Relaxed structures from a DFT study of these cases:
- TaCl5 adsorbed on a full inhibitor layer of aniline (bound by aniline → C6H6N* + ½ H2; 2.6 per nm²) on bare Mo(110)
- the reaction [C6H5N]H* + TaCl5 → [C6H5N]TaCl4* + HCl at a full inhibitor layer of aniline (bound by aniline → C6H6N* + ½ H2; 2.6 per nm²) on bare Mo(110)
- the reaction TaCl5 → TaCl4* + Cl* at a full inhibitor layer of aniline (bound by aniline → C6H6N* + ½ H2; 2.6 per nm²) on bare Mo(110)
- TaCl5 adsorbed on a full inhibitor layer of aniline (bound by aniline → C6H6N* + ½ H2; 2.6 per nm²), less one molecule per cell, on bare Mo(110)
- the reaction TaCl5 → TaCl4* + Cl* at a full inhibitor layer of aniline (bound by aniline → C6H6N* + ½ H2; 2.6 per nm²), less one molecule per cell, on bare Mo(110)

They can include metastable forms and reference structures, such as a clean host or a free molecule. Learned potentials proposed many of the starting structures, and made any amorphous part.

A slab (C18Cl5H18Mo88N3Ta), relaxed in r2SCAN+rVV10 with the first 44 atoms held:
133
Lattice="12.9631 0 0 -6.1003 11.8623 0 0 0 25" pbc="T T F"
Mo 6.482 0 6
Mo 9.15 0.539 6
Mo 11.819 1.078 6
Mo 1.525 1.618 6
Mo 4.194 2.157 6
Mo 6.863 2.696 6
Mo 9.532 3.235 6
Mo -0.762 3.774 6
Mo 1.906 4.314 6
Mo 4.575 4.853 6
Mo 7.244 5.392 6
Mo -3.05 5.931 6
Mo -0.381 6.47 6
Mo 2.288 7.01 6
Mo 4.957 7.549 6
Mo 7.625 8.088 6
Mo -2.669 8.627 6
Mo 0 9.166 6
Mo 2.669 9.706 6
Mo 5.338 10.245 6
Mo -4.957 10.784 6
Mo -2.288 11.323 6
Mo 0 0 8.223
Mo 2.669 0.539 8.223
Mo 5.338 1.078 8.223
Mo 8.007 1.618 8.223
Mo 10.676 2.157 8.223
Mo 0.381 2.696 8.223
Mo 3.05 3.235 8.223
Mo 5.719 3.774 8.223
Mo 8.388 4.314 8.223
Mo -1.906 4.853 8.223
Mo 0.763 5.392 8.223
Mo 3.431 5.931 8.223
Mo 6.1 6.47 8.223
Mo 8.769 7.01 8.223
Mo -1.525 7.549 8.223
Mo 1.144 8.088 8.223
Mo 3.813 8.627 8.223
Mo 6.482 9.166 8.223
Mo -3.813 9.706 8.223
Mo -1.144 10.245 8.223
Mo 1.525 10.784 8.223
Mo 4.194 11.323 8.223
Mo 11.822 1.064 10.447
Mo 1.553 1.587 10.404
Mo 6.877 2.676 10.45
Mo 9.553 3.218 10.408
Mo -0.777 3.808 10.447
Mo 4.585 4.858 10.428
Mo 2.286 7.007 10.44
Mo 4.956 7.54 10.385
Mo -0.01 9.178 10.445
Mo -4.954 10.775 10.426
Mo 6.451 0.009 10.465
Mo 9.182 0.528 10.465
Mo 4.206 2.182 10.484
Mo 1.919 4.322 10.457
Mo 7.23 5.391 10.466
Mo 9.89 5.937 10.484
Mo -0.367 6.482 10.49
Mo 7.614 8.086 10.47
Mo -2.666 8.609 10.503
Mo 2.638 9.729 10.464
Mo 5.335 10.246 10.46
Mo -2.283 11.336 10.49
Mo 0.499 2.697 12.48
Mo 12.927 0.008 12.62
Mo 2.655 0.586 12.585
Mo 7.992 1.653 12.604
Mo 3.016 3.309 12.586
Mo 8.489 4.22 12.638
Mo -1.821 4.807 12.597
Mo 3.403 5.971 12.618
Mo 6.127 6.473 12.578
Mo 3.926 8.589 12.565
Mo 6.496 9.165 12.6
Mo 1.582 10.789 12.593
Mo 10.741 2.132 12.694
Mo 5.684 3.794 12.672
Mo -1.562 7.649 12.659
Mo 1.145 8.114 12.684
Mo -3.869 9.78 12.656
Mo -1.177 10.239 12.693
Mo 4.159 11.38 12.737
Mo 5.378 1.15 12.769
Mo 0.753 5.527 12.775
Mo 8.72 6.911 12.764
N -0.534 4.706 14.362
N 7.192 6.213 14.368
N 2.78 10.672 14.379
C 0.906 1.221 14.546
C -0.437 3.298 14.548
C 0.874 2.687 14.611
C 7.075 4.796 14.552
C 2.734 9.255 14.582
C 8.24 2.631 14.734
C 3.987 8.564 14.741
C 12.696 0.437 14.833
C 6.968 1.939 14.777
C 8.313 4.08 14.796
C 5.808 4.15 14.846
Cl -2.728 7.052 14.832
C 3.947 7.108 14.752
H 1.853 0.771 14.871
C 11.415 1.106 14.898
C 11.339 2.535 14.854
C 5.746 2.714 14.857
C 2.714 6.386 14.877
C 1.471 7.14 14.903
C 1.5 8.57 14.857
Cl 7.84 9.222 14.901
Cl -0.8 11.269 14.896
H 1.691 3.218 15.101
H 4.843 6.633 15.127
Ta -2.614 9.539 15.073
H 9.032 2.082 15.22
H -0.822 5.222 15.194
H 7.138 6.77 15.219
H 4.808 9.088 15.218
H 2.502 11.211 15.2
H 6.989 1.001 15.316
H 4.879 2.259 15.326
H 4.994 4.716 15.277
H 0.669 9.124 15.264
H 10.614 0.566 15.394
H 10.548 3.07 15.359
H 9.069 4.577 15.396
H 2.735 5.43 15.389
H 0.617 6.705 15.406
H 6.724 11.37 15.373
Cl -3.4 11.19 16.617
Cl -1.147 8.71 16.799

A slab (C18Cl5H18Mo88N3Ta), relaxed in r2SCAN+rVV10 with the first 44 atoms held:
133
Lattice="12.9631 0 0 -6.1003 11.8623 0 0 0 25" pbc="T T F"
Mo 6.482 0 6
Mo 9.15 0.539 6
Mo 11.819 1.078 6
Mo 1.525 1.618 6
Mo 4.194 2.157 6
Mo 6.863 2.696 6
Mo 9.532 3.235 6
Mo -0.762 3.774 6
Mo 1.906 4.314 6
Mo 4.575 4.853 6
Mo 7.244 5.392 6
Mo -3.05 5.931 6
Mo -0.381 6.47 6
Mo 2.288 7.01 6
Mo 4.957 7.549 6
Mo 7.625 8.088 6
Mo -2.669 8.627 6
Mo 0 9.166 6
Mo 2.669 9.706 6
Mo 5.338 10.245 6
Mo -4.957 10.784 6
Mo -2.288 11.323 6
Mo 0 0 8.223
Mo 2.669 0.539 8.223
Mo 5.338 1.078 8.223
Mo 8.007 1.618 8.223
Mo 10.676 2.157 8.223
Mo 0.381 2.696 8.223
Mo 3.05 3.235 8.223
Mo 5.719 3.774 8.223
Mo 8.388 4.314 8.223
Mo -1.906 4.853 8.223
Mo 0.763 5.392 8.223
Mo 3.431 5.931 8.223
Mo 6.1 6.47 8.223
Mo 8.769 7.01 8.223
Mo -1.525 7.549 8.223
Mo 1.144 8.088 8.223
Mo 3.813 8.627 8.223
Mo 6.482 9.166 8.223
Mo -3.813 9.706 8.223
Mo -1.144 10.245 8.223
Mo 1.525 10.784 8.223
Mo 4.194 11.323 8.223
Mo 11.815 1.054 10.447
Mo 1.531 1.578 10.394
Mo 6.87 2.691 10.412
Mo 9.542 3.224 10.415
Mo -0.781 3.796 10.447
Mo 4.581 4.863 10.418
Mo 7.232 5.415 10.448
Mo 2.283 7.003 10.447
Mo 4.948 7.547 10.388
Mo -0.008 9.168 10.44
Mo -4.957 10.783 10.415
Mo 6.462 0.022 10.468
Mo 9.174 0.532 10.496
Mo 4.19 2.164 10.48
Mo 1.919 4.312 10.468
Mo 9.898 5.952 10.46
Mo -0.358 6.468 10.506
Mo 7.612 8.098 10.473
Mo -2.649 8.592 10.468
Mo 2.635 9.73 10.468
Mo 5.339 10.239 10.487
Mo -2.275 11.325 10.489
Mo 0.505 2.669 12.5
Mo 8.448 4.258 12.538
Mo 2.671 0.503 12.625
Mo 3.021 3.287 12.568
Mo 5.661 3.79 12.632
Mo -1.85 4.799 12.575
Mo 3.41 5.962 12.627
Mo 6.132 6.474 12.578
Mo -1.556 7.643 12.649
Mo 3.923 8.586 12.576
Mo -3.881 9.65 12.63
Mo 1.538 10.777 12.603
Mo 5.402 1.157 12.706
Mo 8.009 1.685 12.668
Mo 10.765 2.121 12.696
Mo 1.156 8.108 12.696
Mo 6.52 9.161 12.665
Mo -1.196 10.231 12.654
Mo 6.879 11.823 12.655
Mo 0.715 5.474 12.772
Mo 8.742 6.903 12.811
Mo 4.129 11.366 12.763
N 7.292 5.986 14.302
N -0.64 4.632 14.361
N 2.69 10.621 14.389
C -0.565 3.217 14.546
C 7.102 4.579 14.494
Cl -1.802 11.825 14.531
C 0.834 1.176 14.648
C 2.682 9.2 14.58
C 0.753 2.631 14.655
C 8.246 3.726 14.74
C 3.971 8.57 14.745
C 12.641 0.357 14.849
C 11.335 0.988 14.824
C 6.736 1.758 14.841
C 11.221 2.428 14.839
C 5.593 2.658 14.825
C 5.786 4.074 14.801
C 4.015 7.119 14.762
C 8.057 2.302 14.906
C 2.825 6.332 14.873
Cl -2.779 6.884 14.872
C 1.537 7.019 14.864
C 1.483 8.458 14.864
H 1.769 0.762 15.013
H 1.534 3.209 15.147
H 4.943 6.696 15.129
H 9.12 4.207 15.165
H 5.048 4.723 15.249
H -0.899 5.148 15.202
H 7.259 6.529 15.166
H 4.755 9.135 15.235
Ta -3.525 9.206 15.196
H 2.439 11.151 15.223
H 10.535 0.427 15.301
H 6.596 0.787 15.298
H 4.671 2.313 15.275
H 0.615 8.963 15.267
H 10.41 2.908 15.365
H 2.886 5.385 15.4
H 0.709 6.522 15.355
H 6.66 11.287 15.387
H 8.794 1.738 15.462
Cl 7.229 8.553 15.841
Cl -1.422 9.164 16.354
Cl -3.988 10.973 16.688

A slab (C18Cl5H18Mo88N3Ta), relaxed in r2SCAN+rVV10 with the first 44 atoms held:
133
Lattice="12.9631 0 0 -6.1003 11.8623 0 0 0 25" pbc="T T F"
Mo 6.482 0 6
Mo 9.15 0.539 6
Mo 11.819 1.078 6
Mo 1.525 1.618 6
Mo 4.194 2.157 6
Mo 6.863 2.696 6
Mo 9.532 3.235 6
Mo -0.762 3.774 6
Mo 1.906 4.314 6
Mo 4.575 4.853 6
Mo 7.244 5.392 6
Mo -3.05 5.931 6
Mo -0.381 6.47 6
Mo 2.288 7.01 6
Mo 4.957 7.549 6
Mo 7.625 8.088 6
Mo -2.669 8.627 6
Mo 0 9.166 6
Mo 2.669 9.706 6
Mo 5.338 10.245 6
Mo -4.957 10.784 6
Mo -2.288 11.323 6
Mo 0 0 8.223
Mo 2.669 0.539 8.223
Mo 5.338 1.078 8.223
Mo 8.007 1.618 8.223
Mo 10.676 2.157 8.223
Mo 0.381 2.696 8.223
Mo 3.05 3.235 8.223
Mo 5.719 3.774 8.223
Mo 8.388 4.314 8.223
Mo -1.906 4.853 8.223
Mo 0.763 5.392 8.223
Mo 3.431 5.931 8.223
Mo 6.1 6.47 8.223
Mo 8.769 7.01 8.223
Mo -1.525 7.549 8.223
Mo 1.144 8.088 8.223
Mo 3.813 8.627 8.223
Mo 6.482 9.166 8.223
Mo -3.813 9.706 8.223
Mo -1.144 10.245 8.223
Mo 1.525 10.784 8.223
Mo 4.194 11.323 8.223
Mo 6.456 0.023 10.445
Mo 11.811 1.055 10.446
Mo 1.55 1.577 10.398
Mo 6.885 2.684 10.429
Mo 9.548 3.216 10.424
Mo -0.789 3.799 10.447
Mo 4.583 4.856 10.431
Mo 2.291 7.025 10.434
Mo 4.956 7.536 10.393
Mo -4.952 10.761 10.449
Mo -2.273 11.334 10.439
Mo 9.165 0.522 10.478
Mo 4.21 2.18 10.48
Mo 1.927 4.329 10.466
Mo 7.237 5.405 10.464
Mo 9.896 5.943 10.482
Mo -0.358 6.479 10.501
Mo 7.611 8.086 10.474
Mo -2.691 8.612 10.49
Mo -0.018 9.177 10.483
Mo 2.629 9.725 10.474
Mo 5.32 10.248 10.456
Mo 0.486 2.678 12.444
Mo 3.936 8.597 12.55
Mo 2.662 0.555 12.552
Mo 5.303 1.153 12.618
Mo 8.017 1.628 12.644
Mo 3.006 3.304 12.604
Mo 8.475 4.255 12.59
Mo -1.813 4.788 12.62
Mo 6.103 6.431 12.581
Mo 6.494 9.168 12.604
Mo -3.8 9.764 12.596
Mo -1.184 10.235 12.635
Mo 10.726 2.097 12.724
Mo 5.723 3.771 12.675
Mo 0.755 5.458 12.711
Mo 3.412 5.929 12.696
Mo -1.534 7.592 12.719
Mo 1.54 10.841 12.657
Mo 4.153 11.341 12.727
Mo 6.831 11.847 12.655
Mo 1.159 8.1 12.766
Mo 8.674 6.935 12.857
N -0.44 4.579 14.323
N 2.807 10.537 14.347
N 7.25 6.094 14.365
C 1.092 1.117 14.544
C -0.284 3.178 14.53
C 2.8 9.1 14.479
C 1.044 2.592 14.56
C 7.172 4.674 14.552
Cl 7.91 8.993 14.633
C 1.879 6.793 14.691
C 4.128 8.555 14.734
H 2.06 0.671 14.839
C 11.49 2.403 14.829
C 5.892 2.568 14.786
C 5.906 4.013 14.831
C 8.424 3.984 14.793
Cl -2.658 6.788 14.798
C 4.303 7.133 14.836
Cl -0.203 10.899 14.848
C -0.067 0.334 14.867
C 11.598 0.963 14.879
C 7.151 1.853 14.879
C 8.372 2.546 14.904
C 3.206 6.251 14.903
C 1.609 8.262 14.884
H 1.875 3.147 15.012
H 1.118 6.155 15.121
Ta -0.77 8.555 15.1
H 5.014 2.076 15.2
H -0.668 5.101 15.174
H 7.238 6.63 15.233
H 5.26 6.787 15.197
H 4.865 9.208 15.192
H 2.628 11.039 15.216
H 7.148 0.88 15.343
H 9.217 4.531 15.291
H 5.111 4.559 15.317
H 6.927 11.236 15.348
H 10.803 0.41 15.373
H 9.196 2.023 15.363
H 10.749 2.917 15.43
H 3.295 5.307 15.428
H 1.247 8.531 15.912
Cl -2.401 9.595 16.497
Cl -0.398 6.904 16.846
